Relaxed structures: C2/c BiO2(100) on P-31m BaSb2O6(10-11)

3 cells of BiO2(100) on 2 of BaSb2O6(10-11), with [001] along [1-210]; the film is strained by −4.5% and −4.9% in the plane and +3.8% along its normal. The learned potential PET-MAD placed the film on the substrate, for up to three pairs of terminations. DFT then relaxed up to 6 Å on each side of the interface, with the rest of the substrate held and the rest of the film rigid, and the same atoms of each slab alone.

The interface (12 Ba, 48 Bi, 168 O and 24 Sb atoms), relaxed in r2SCAN+rVV10:
252
Lattice="5.3134 0 0 0 14.7421 0 0 0 60.48" pbc="T T F"
O 0.386 1.651 7.565
O 1.589 4.401 7.603
O 3.043 9.022 7.565
O 4.246 11.772 7.603
Sb 0.043 3.341 8.278
O 4.321 5.062 8.31
Sb 2.7 10.712 8.278
O 1.664 12.433 8.31
Ba 2.535 0.346 8.598
Ba 5.192 7.717 8.598
O 3.631 2.744 9.113
O 0.975 10.115 9.113
Sb 2.652 4.484 9.264
Sb 5.309 11.855 9.264
O 2.048 6.346 9.717
O 4.705 13.717 9.717
O 1.058 3.458 9.949
O 3.714 10.829 9.949
O 1.651 0.095 11.113
O 4.308 7.466 11.113
O 3.307 4.647 11.151
O 0.65 12.018 11.151
Sb 2.656 6.458 11.634
Sb 5.312 13.829 11.634
O 4.298 0.771 11.969
O 1.642 8.143 11.969
Ba 5.271 3.263 12.315
Ba 2.615 10.634 12.315
O 1.021 5.729 12.535
O 3.678 13.1 12.535
Sb 2.657 0.045 12.851
Sb 0 7.416 12.851
O 2.042 1.878 13.349
O 4.699 9.249 13.349
O 3.678 6.394 13.367
O 1.021 13.765 13.367
O 3.271 0.127 14.749
O 4.292 2.982 14.731
O 0.615 7.498 14.749
O 1.636 10.353 14.731
Sb 2.657 1.96 15.247
Sb 0 9.331 15.247
O 1.636 3.647 15.563
O 4.292 11.018 15.563
Ba 2.657 6.124 15.846
Ba 0 13.495 15.846
O 1.021 1.231 16.13
O 3.678 8.602 16.13
Sb 0 2.917 16.446
Sb 2.657 10.289 16.446
O 4.699 4.751 16.944
O 2.042 12.122 16.944
O 3.678 1.896 16.962
O 1.021 9.267 16.962
O 0.615 3 18.343
O 1.636 5.854 18.326
O 3.271 10.371 18.343
O 4.292 13.226 18.326
Sb 0 4.833 18.842
Sb 2.657 12.204 18.842
O 4.292 6.519 19.157
O 1.636 13.89 19.157
Ba 2.657 1.626 19.441
Ba 0 8.997 19.441
O 3.678 4.104 19.725
O 1.021 11.475 19.725
Sb 2.657 5.79 20.04
Sb 0 13.161 20.04
O 4.699 0.252 20.539
O 2.042 7.623 20.539
O 1.021 4.768 20.557
O 3.678 12.139 20.557
O 1.636 1.356 21.92
O 3.271 5.872 21.938
O 4.292 8.727 21.92
O 0.615 13.243 21.938
Sb 0 0.334 22.437
Sb 2.657 7.705 22.437
O 1.625 9.378 22.748
O 4.279 2.013 22.751
Ba 2.711 11.843 22.927
Ba 0.029 4.475 22.97
O 1.017 6.969 23.319
O 3.667 14.345 23.305
Sb 2.653 1.278 23.649
Sb 5.312 8.643 23.645
O 2.024 3.105 24.14
O 4.687 10.471 24.092
O 0.999 0.293 24.174
O 3.662 7.656 24.178
O 1.627 11.693 25.271
O 4.321 4.202 25.366
O 3.27 1.385 25.561
O 0.627 8.796 25.557
Sb 2.687 3.239 26.009
Sb 0.035 10.663 25.951
O 4.376 12.394 26.082
O 1.731 4.976 26.263
Ba 0.04 0.062 26.766
Ba 2.696 7.443 26.812
O 3.672 10.093 26.897
Sb 2.655 11.835 26.912
O 1.032 2.635 26.975
Sb -0.001 4.332 27.051
O 2.399 13.59 27.525
O 1.096 10.816 27.613
O 3.738 3.276 27.693
O 4.836 6.02 27.675
Bi 2.867 0.143 29.706
Bi 2.984 4.95 29.709
Bi 3.042 10.054 29.816
O 4.814 14.157 30.114
O 4.837 4.159 30.246
O 2.26 8.132 30.198
O 2.156 3.14 30.345
O 4.841 9.113 30.324
O 2.203 13.006 30.326
O 4.199 6.449 31.283
O 4.207 1.6 31.36
O 4.217 11.428 31.367
O 1.759 0.671 31.544
O 1.731 5.631 31.466
O 1.768 10.54 31.535
Bi 5.217 14.714 32.135
Bi 5.247 4.874 32.171
Bi 2.592 7.409 32.166
Bi 5.255 9.794 32.206
Bi 2.561 12.35 32.248
Bi 2.568 2.494 32.252
O 0.81 3.198 33.041
O 0.837 8.095 32.988
O 0.763 13.009 32.984
O 3.543 4.112 33.093
O 3.546 9.009 33.09
O 3.547 13.943 33.107
O 0.377 0.731 34.061
O 3.018 1.703 34.134
O 0.381 5.651 34.076
O 3.032 6.609 34.088
O 0.383 10.562 34.09
O 3.019 11.533 34.121
Bi 2.224 0.019 35.225
Bi 4.861 2.398 35.22
Bi 2.224 4.934 35.225
Bi 4.861 7.312 35.22
Bi 2.224 9.848 35.225
Bi 4.861 12.227 35.22
O 4.036 0.75 36.357
O 1.381 1.669 36.355
O 4.036 5.664 36.357
O 1.381 6.583 36.355
O 4.036 10.578 36.357
O 1.381 11.497 36.355
O 3.534 3.248 37.409
O 0.88 4.091 37.413
O 3.534 8.162 37.409
O 0.88 9.005 37.413
O 3.534 13.076 37.409
O 0.88 13.919 37.413
Bi 1.825 2.438 38.264
Bi 4.483 4.895 38.264
Bi 1.825 7.351 38.264
Bi 4.483 9.809 38.264
Bi 1.825 12.266 38.264
Bi 4.483 14.723 38.264
O 2.775 0.788 39.117
O 0.117 1.628 39.119
O 2.775 5.702 39.117
O 0.117 6.542 39.119
O 2.775 10.616 39.117
O 0.117 11.456 39.119
O 2.273 3.211 40.169
O 4.933 4.12 40.168
O 2.273 8.125 40.169
O 4.933 9.034 40.168
O 2.273 13.039 40.169
O 4.933 13.948 40.168
Bi 4.099 2.477 41.306
Bi 1.422 4.856 41.301
Bi 4.099 7.391 41.306
Bi 1.422 9.77 41.301
Bi 4.099 12.305 41.306
Bi 1.422 14.684 41.301
O 0.597 3.207 42.438
O 3.255 4.126 42.436
O 0.597 8.121 42.438
O 3.255 9.04 42.436
O 0.597 13.035 42.438
O 3.255 13.954 42.436
O 0.095 0.791 43.49
O 2.754 1.634 43.494
O 0.095 5.705 43.49
O 2.754 6.548 43.494
O 0.095 10.619 43.49
O 2.754 11.462 43.494
Bi 1.044 2.438 44.345
Bi 3.7 4.895 44.345
Bi 1.044 7.352 44.345
Bi 3.7 9.809 44.345
Bi 1.044 12.266 44.345
Bi 3.7 14.723 44.345
O 4.649 3.245 45.199
O 1.992 4.085 45.2
O 4.649 8.159 45.199
O 1.992 8.999 45.2
O 4.649 13.073 45.199
O 1.992 13.913 45.2
O 1.494 1.663 46.249
O 1.494 6.577 46.249
O 1.494 11.491 46.249
O 4.147 0.754 46.25
O 4.147 5.668 46.25
O 4.147 10.582 46.25
Bi 0.66 0.019 47.388
Bi 3.296 2.398 47.382
Bi 0.66 4.934 47.388
Bi 3.296 7.312 47.382
Bi 0.66 9.848 47.388
Bi 3.296 12.227 47.382
O 2.508 0.717 48.506
O 5.155 1.697 48.533
O 2.508 5.631 48.506
O 5.155 6.611 48.533
O 2.508 10.545 48.506
O 5.155 11.525 48.533
O 2.012 3.228 49.48
O 2.012 8.142 49.48
O 2.012 13.056 49.48
O 4.756 4.168 49.612
O 4.756 9.082 49.612
O 4.756 13.996 49.612
Bi 0.314 2.456 50.422
Bi 2.969 4.826 50.396
Bi 0.314 7.37 50.422
Bi 2.969 9.74 50.396
Bi 0.314 12.284 50.422
Bi 2.969 14.654 50.396
O 3.789 1.73 51.115
O 3.789 6.644 51.115
O 3.789 11.558 51.115
O 1.346 0.853 51.3
O 1.346 5.767 51.3
O 1.346 10.681 51.3
O 0.761 3.157 52.313
O 3.364 4.157 52.323
O 0.761 8.071 52.313
O 3.364 9.071 52.323
O 0.761 12.985 52.313
O 3.364 13.986 52.323
Bi 2.58 2.289 52.871
Bi 2.58 7.203 52.871
Bi 2.58 12.117 52.871

The strained slab of C2/c BiO2(100) alone (48 Bi and 96 O atoms), relaxed in r2SCAN+rVV10:
144
Lattice="5.3134 0 0 0 14.7421 0 0 0 38.4" pbc="T T F"
Bi 2.986 0.121 7.654
Bi 2.986 5.036 7.653
Bi 2.986 9.949 7.654
O 2.191 3.182 8.203
O 4.804 4.168 8.199
O 2.191 8.096 8.203
O 4.805 9.082 8.199
O 2.192 13.01 8.203
O 4.804 13.996 8.199
O 4.197 1.546 9.213
O 4.197 6.46 9.212
O 4.197 11.374 9.212
O 1.754 0.701 9.386
O 1.754 5.616 9.385
O 1.754 10.53 9.385
Bi 2.586 2.499 10.116
Bi 5.249 4.866 10.084
Bi 2.586 7.413 10.116
Bi 5.249 9.779 10.084
Bi 2.586 12.327 10.116
Bi 5.249 14.693 10.084
O 0.811 3.167 10.911
O 0.811 8.081 10.911
O 0.811 12.995 10.911
O 3.547 4.1 11.012
O 3.547 9.014 11.011
O 3.547 13.928 11.012
O 0.402 0.722 11.973
O 3.048 1.689 12.004
O 0.402 5.637 11.973
O 3.048 6.603 12.004
O 0.402 10.551 11.973
O 3.048 11.517 12.004
Bi 2.249 0.013 13.121
Bi 4.885 2.392 13.115
Bi 2.249 4.927 13.121
Bi 4.885 7.306 13.115
Bi 2.249 9.841 13.121
Bi 4.885 12.22 13.115
O 4.061 0.743 14.252
O 1.405 1.662 14.25
O 4.061 5.657 14.252
O 1.405 6.576 14.25
O 4.061 10.571 14.252
O 1.405 11.49 14.25
O 3.559 3.241 15.304
O 0.905 4.084 15.308
O 3.559 8.155 15.304
O 0.905 8.998 15.308
O 3.559 13.069 15.304
O 0.905 13.912 15.308
Bi 1.85 2.431 16.159
Bi 4.508 4.888 16.159
Bi 1.85 7.345 16.159
Bi 4.508 9.802 16.159
Bi 1.85 12.259 16.159
Bi 4.508 14.716 16.159
O 2.799 0.781 17.013
O 0.142 1.621 17.014
O 2.799 5.696 17.013
O 0.142 6.535 17.014
O 2.799 10.61 17.013
O 0.142 11.449 17.014
O 2.298 3.204 18.064
O 4.957 4.113 18.064
O 2.298 8.118 18.064
O 4.957 9.027 18.064
O 2.298 13.032 18.064
O 4.957 13.941 18.064
Bi 4.123 2.47 19.202
Bi 1.446 4.849 19.196
Bi 4.123 7.384 19.202
Bi 1.446 9.763 19.196
Bi 4.123 12.298 19.202
Bi 1.446 14.677 19.196
O 0.622 3.2 20.333
O 3.28 4.119 20.331
O 0.622 8.114 20.333
O 3.28 9.033 20.331
O 0.622 13.028 20.333
O 3.28 13.947 20.331
O 0.12 0.784 21.386
O 2.779 1.627 21.389
O 0.12 5.698 21.386
O 2.779 6.541 21.389
O 0.12 10.612 21.386
O 2.779 11.455 21.389
Bi 1.069 2.431 22.24
Bi 3.724 4.888 22.24
Bi 1.069 7.345 22.24
Bi 3.724 9.802 22.24
Bi 1.069 12.259 22.24
Bi 3.724 14.716 22.24
O 4.674 3.238 23.094
O 2.017 4.078 23.095
O 4.674 8.152 23.094
O 2.017 8.992 23.095
O 4.674 13.067 23.094
O 2.017 13.906 23.095
O 4.172 0.747 24.146
O 1.518 1.656 24.145
O 4.172 5.661 24.146
O 1.518 6.57 24.145
O 4.172 10.575 24.146
O 1.518 11.484 24.145
Bi 0.685 0.013 25.283
Bi 3.321 2.392 25.277
Bi 0.685 4.927 25.283
Bi 3.321 7.306 25.277
Bi 0.685 9.841 25.283
Bi 3.321 12.22 25.277
O 2.533 0.71 26.402
O 5.18 1.691 26.428
O 2.533 5.624 26.402
O 5.18 6.604 26.428
O 2.533 10.538 26.402
O 5.18 11.518 26.428
O 2.037 3.221 27.375
O 2.037 8.135 27.375
O 2.037 13.049 27.375
O 4.781 4.161 27.507
O 4.781 9.075 27.507
O 4.781 13.989 27.507
Bi 0.339 2.449 28.317
Bi 2.993 4.819 28.291
Bi 0.339 7.363 28.317
Bi 2.993 9.733 28.291
Bi 0.339 12.277 28.317
Bi 2.993 14.647 28.291
O 3.813 1.723 29.011
O 3.813 6.637 29.011
O 3.813 11.551 29.011
O 1.371 0.846 29.195
O 1.371 5.76 29.195
O 1.371 10.674 29.195
O 0.786 3.15 30.208
O 3.388 4.151 30.218
O 0.786 8.064 30.208
O 3.388 9.065 30.218
O 0.786 12.978 30.208
O 3.388 13.979 30.218
Bi 2.605 2.282 30.766
Bi 2.605 7.197 30.766
Bi 2.605 12.111 30.766
